Relaxed structures: Pm-3m PdCu3(100) on P-1 HfZrO4(001) [baddeleyite (001)]

2 cells of PdCu3(100) on 1 of HfZrO4(001), with [01-1] along [100]; the film is strained by +0.2% and −1.3% in the plane and +0.8% along its normal. The learned potential PET-MAD placed the film on the substrate, for up to three pairs of terminations. DFT then relaxed up to 6 Å on each side of the interface, with the rest of the substrate held and the rest of the film rigid, and the same atoms of each slab alone.

The interface (24 Cu, 8 Hf, 32 O, 8 Pd and 8 Zr atoms), relaxed in r2SCAN+rVV10:
80
Lattice="5.1182 0 0 0.0125 5.1936 0 0 0 48" pbc="T T F"
O 2.811 3.72 6.569
O 5.106 1.075 6.912
Zr 1.569 5.01 7.465
Hf 3.939 2.479 7.746
O 0.357 3.677 8.228
O 2.361 1.356 8.635
O 2.75 3.999 9.139
O 4.689 1.725 9.676
Hf 1.266 2.856 10.051
Zr 3.507 0.26 10.432
O 0.067 4.308 10.796
O 1.918 1.36 11.391
O 2.393 3.861 11.701
O 4.216 0.894 12.387
Zr 0.838 4.999 12.662
Hf 3.048 2.41 13.09
O 4.775 3.48 13.367
O 1.483 1.296 14.071
O 1.979 3.943 14.287
O 3.805 1.758 14.99
Hf 0.415 2.828 15.268
Zr 2.624 0.239 15.695
O 4.364 4.344 15.971
O 1.045 1.368 16.683
O 1.555 3.859 16.899
O 3.354 0.883 17.611
Zr 5.094 4.988 17.886
Hf 2.185 2.399 18.314
O 3.913 3.469 18.591
O 0.621 1.284 19.295
O 1.117 3.932 19.511
O 2.943 1.747 20.214
Hf 4.67 2.817 20.491
Zr 1.762 0.228 20.919
O 3.502 4.333 21.195
O 0.192 1.355 21.888
O 0.685 3.853 22.167
O 2.5 0.872 22.821
Zr 4.217 4.962 23.135
Hf 1.315 2.361 23.533
O 3.057 3.441 23.82
O 4.916 1.226 24.464
O 0.276 3.864 24.889
O 2.139 1.645 25.407
Hf 3.78 2.753 25.741
Zr 1.002 0.187 26.153
O 2.758 4.292 26.489
O 4.712 1.481 27.017
Cu 3.129 4.127 28.461
Cu 3.239 1.505 28.565
Cu 0.737 1.601 28.643
Cu 0.575 4.207 28.681
Pd 1.947 0.274 30.402
Cu 1.906 2.867 30.408
Pd 4.429 2.893 30.397
Cu 4.476 0.282 30.455
Cu 0.619 1.58 32.234
Cu 0.639 4.165 32.243
Cu 3.183 1.575 32.259
Cu 3.179 4.168 32.258
Pd 1.893 0.275 34.077
Cu 4.453 0.275 34.077
Cu 1.9 2.872 34.077
Pd 4.459 2.872 34.077
Cu 0.617 1.574 35.924
Cu 3.176 1.574 35.924
Cu 0.623 4.17 35.924
Cu 3.182 4.17 35.924
Pd 1.895 0.275 37.742
Cu 4.452 0.275 37.738
Cu 1.899 2.872 37.738
Pd 4.46 2.872 37.742
Cu 0.62 1.577 39.577
Cu 3.177 1.574 39.576
Cu 0.624 4.171 39.576
Cu 3.185 4.173 39.577
Cu 4.455 0.276 41.27
Cu 1.902 2.873 41.27
Pd 1.895 0.276 41.432
Pd 4.461 2.872 41.432

The slab of P-1 HfZrO4(001) [baddeleyite (001)] alone (8 Hf, 32 O and 8 Zr atoms), relaxed in r2SCAN+rVV10:
48
Lattice="5.1182 0 0 0.0125 5.1936 0 0 0 33.6" pbc="T T F"
O 2.811 3.72 6.578
O 5.106 1.075 6.92
Zr 1.569 5.01 7.474
Hf 3.939 2.479 7.755
O 0.357 3.677 8.236
O 2.361 1.356 8.643
O 2.75 3.999 9.148
O 4.689 1.725 9.684
Hf 1.266 2.856 10.059
Zr 3.507 0.26 10.441
O 0.067 4.308 10.804
O 1.918 1.36 11.4
O 2.393 3.861 11.71
O 4.216 0.894 12.396
Zr 0.838 4.999 12.671
Hf 3.048 2.41 13.099
O 4.775 3.48 13.376
O 1.483 1.296 14.079
O 1.979 3.943 14.296
O 3.805 1.758 14.999
Hf 0.415 2.828 15.276
Zr 2.624 0.239 15.704
O 4.364 4.344 15.979
O 1.045 1.368 16.692
O 1.555 3.859 16.907
O 3.354 0.883 17.62
Zr 5.094 4.988 17.895
Hf 2.185 2.399 18.323
O 3.913 3.469 18.6
O 0.621 1.284 19.303
O 1.117 3.932 19.519
O 2.943 1.747 20.223
Hf 4.67 2.817 20.5
Zr 1.762 0.228 20.928
O 3.502 4.333 21.203
O 0.205 1.367 21.892
O 0.687 3.868 22.198
O 2.53 0.914 22.801
Zr 4.212 4.968 23.155
Hf 1.334 2.371 23.54
O 3.034 3.492 23.9
O 4.974 1.221 24.453
O 0.24 3.869 24.949
O 2.241 1.553 25.367
Hf 3.773 2.753 25.838
Zr 1.018 0.229 26.127
O 2.626 4.167 26.658
O 4.901 1.521 27.017

The strained slab of Pm-3m PdCu3(100) alone (24 Cu and 8 Pd atoms), relaxed in r2SCAN+rVV10:
32
Lattice="5.1182 0 0 0.0125 5.1936 0 0 0 25.92" pbc="T T F"
Cu 0.571 1.505 6.563
Cu 3.13 1.505 6.564
Cu 0.577 4.102 6.564
Cu 3.136 4.102 6.563
Pd 1.848 0.207 8.345
Pd 4.413 2.803 8.345
Cu 4.406 0.207 8.353
Cu 1.853 2.804 8.353
Cu 0.57 1.506 10.185
Cu 3.129 1.506 10.185
Cu 0.576 4.103 10.185
Cu 3.135 4.102 10.185
Pd 1.848 0.208 12.002
Cu 4.407 0.208 12.002
Cu 1.854 2.804 12.002
Pd 4.413 2.804 12.002
Cu 0.572 1.506 13.849
Cu 3.131 1.506 13.849
Cu 0.578 4.103 13.849
Cu 3.137 4.103 13.849
Pd 1.85 0.207 15.668
Cu 4.407 0.208 15.663
Cu 1.854 2.804 15.663
Pd 4.415 2.804 15.668
Cu 0.575 1.509 17.503
Cu 3.132 1.506 17.501
Cu 0.579 4.103 17.501
Cu 3.14 4.106 17.503
Cu 4.41 0.208 19.195
Cu 1.857 2.805 19.195
Pd 1.85 0.208 19.357
Pd 4.415 2.805 19.357

The interface (24 Cu, 8 Hf, 32 O, 8 Pd and 8 Zr atoms), relaxed in r2SCAN+rVV10:
80
Lattice="5.1182 0 0 0.0125 5.1936 0 0 0 48" pbc="T T F"
O 3.239 4.133 6.575
O 0.469 1.612 6.895
Hf 2.005 2.866 7.498
Zr 4.379 0.219 7.703
O 0.769 4.178 8.239
O 2.803 1.336 8.635
O 3.156 3.843 9.157
O 5.11 0.973 9.674
Zr 1.675 5.004 10.068
Hf 3.931 2.415 10.451
O 0.477 3.546 10.815
O 2.356 1.329 11.401
O 2.816 3.974 11.718
O 4.668 1.769 12.389
Hf 1.277 2.839 12.666
Zr 3.487 0.25 13.094
O 0.108 4.355 13.369
O 1.907 1.379 14.082
O 2.418 3.871 14.298
O 4.216 0.894 15.01
Zr 0.838 4.999 15.285
Hf 3.048 2.41 15.713
O 4.775 3.48 15.99
O 1.483 1.296 16.694
O 1.979 3.943 16.91
O 3.805 1.758 17.613
Hf 0.415 2.828 17.89
Zr 2.624 0.239 18.318
O 4.364 4.344 18.593
O 1.045 1.368 19.305
O 1.555 3.859 19.521
O 3.354 0.883 20.234
Zr 5.094 4.988 20.509
Hf 2.185 2.399 20.937
O 3.913 3.469 21.214
O 0.629 1.279 21.899
O 1.111 3.929 22.178
O 2.952 1.744 22.825
Hf 4.65 2.834 23.136
Zr 1.761 0.249 23.543
O 3.504 4.339 23.845
O 0.237 1.402 24.477
O 0.709 3.914 24.901
O 2.571 0.975 25.424
Zr 4.218 5.029 25.8
Hf 1.419 2.414 26.142
O 3.123 3.512 26.512
O 0.012 1.193 27.028
Cu 3.557 3.719 28.465
Cu 1.162 1.053 28.643
Cu 3.66 1.147 28.562
Cu 0.991 3.641 28.658
Pd 2.369 2.381 30.398
Cu 4.901 2.373 30.448
Cu 2.333 4.979 30.405
Pd 4.857 4.953 30.392
Cu 1.038 1.072 32.23
Cu 1.059 3.682 32.24
Cu 3.603 1.078 32.254
Cu 3.598 3.678 32.254
Pd 2.32 2.377 34.074
Cu 4.879 2.377 34.074
Cu 2.326 4.973 34.074
Pd 4.885 4.973 34.074
Cu 1.037 1.078 35.921
Cu 3.596 1.078 35.921
Cu 1.043 3.675 35.921
Cu 3.602 3.675 35.921
Pd 2.321 2.376 37.739
Cu 4.878 2.377 37.734
Cu 2.325 4.973 37.734
Pd 4.886 4.973 37.739
Cu 1.038 1.079 39.573
Cu 3.599 1.081 39.574
Cu 1.046 3.678 39.574
Cu 3.603 3.675 39.573
Cu 4.881 2.377 41.267
Cu 2.328 4.974 41.267
Pd 2.321 2.377 41.428
Pd 4.887 4.974 41.428

The strained slab of Pm-3m PdCu3(100) alone (24 Cu and 8 Pd atoms), relaxed in r2SCAN+rVV10:
32
Lattice="5.1182 0 0 0.0125 5.1936 0 0 0 25.92" pbc="T T F"
Pd 2.925 1.567 6.562
Pd 0.373 4.166 6.562
Cu 0.365 1.568 6.727
Cu 2.931 4.163 6.731
Cu 1.642 0.27 8.42
Cu 4.202 0.27 8.418
Cu 1.644 2.864 8.418
Cu 4.207 2.865 8.419
Cu 0.365 1.569 10.258
Pd 2.925 1.567 10.252
Pd 0.372 4.165 10.253
Cu 2.931 4.163 10.258
Cu 1.642 0.27 12.072
Cu 4.201 0.27 12.072
Cu 1.648 2.867 12.072
Cu 4.207 2.867 12.072
Cu 0.365 1.569 13.919
Pd 2.924 1.569 13.919
Pd 0.372 4.166 13.919
Cu 2.931 4.166 13.919
Cu 1.64 0.27 15.736
Cu 4.196 0.267 15.737
Cu 1.643 2.864 15.737
Cu 4.206 2.866 15.736
Cu 0.364 1.567 17.568
Pd 2.923 1.567 17.577
Pd 0.37 4.164 17.577
Cu 2.93 4.164 17.568
Cu 1.641 0.269 19.357
Cu 4.2 0.27 19.358
Cu 1.647 2.867 19.358
Cu 4.207 2.866 19.357
